Relaxed crystal structures

Ba2AuO2Cl (R-3m), relaxed in r2SCAN+rVV10:
{"group": "R-3m", "cell": {"a": 4.296, "c": 28.726}, "sites": [["Ba", "6c", 0, 0, 0.2429], ["Au", "3a", 0, 0, 0], ["O", "6c", 0, 0, 0.0695], ["Cl", "3b", 0, 0, 0.5]]}

Sr2CuO2I (R-3m), relaxed in r2SCAN+rVV10:
{"group": "R-3m", "cell": {"a": 4.082, "c": 29.368}, "sites": [["Sr", "6c", 0, 0, 0.2519], ["Cu", "3a", 0, 0, 0], ["O", "6c", 0, 0, 0.0609], ["I", "3b", 0, 0, 0.5]]}

Sr2AgO2I (R-3m), relaxed in r2SCAN+rVV10:
{"group": "R-3m", "cell": {"a": 4.052, "c": 30.919}, "sites": [["Sr", "6c", 0, 0, 0.2479], ["Ag", "3a", 0, 0, 0], ["O", "6c", 0, 0, 0.0655], ["I", "3b", 0, 0, 0.5]]}

Ba2AgO2Cl (P63/mmc), relaxed in r2SCAN+rVV10:
{"group": "P6_3/mmc", "cell": {"a": 4.212, "c": 20.013}, "sites": [["Ba", "4f", "1/3", "2/3", 0.137], ["Ag", "2a", 0, 0, 0], ["O", "4e", 0, 0, 0.1009], ["Cl", "2d", "1/3", "2/3", 0.75]]}

Sr2AuO2I (R-3m), relaxed in r2SCAN+rVV10:
{"group": "R-3m", "cell": {"a": 4.104, "c": 30.115}, "sites": [["Sr", "6c", 0, 0, 0.2496], ["Au", "3a", 0, 0, 0], ["O", "6c", 0, 0, 0.0665], ["I", "3b", 0, 0, 0.5]]}

Sr2CuO2I (R-3m), relaxed in r2SCAN:
{"group": "R-3m", "cell": {"a": 4.102, "c": 29.568}, "sites": [["Sr", "6c", 0, 0, 0.2522], ["Cu", "3a", 0, 0, 0], ["O", "6c", 0, 0, 0.0606], ["I", "3b", 0, 0, 0.5]]}

Ba2CuO2Cl (P63mc), relaxed in r2SCAN+rVV10:
{"group": "P6_3mc", "cell": {"a": 4.192, "c": 19.471}, "sites": [["Ba", "2b", "1/3", "2/3", 0.6333], ["Ba", "2a", 0, 0, 0.3699], ["Cu", "2b", "1/3", "2/3", 0.0003], ["O", "2b", "1/3", "2/3", 0.092], ["O", "2b", "1/3", "2/3", 0.9086], ["Cl", "2b", "1/3", "2/3", 0.2548]]}
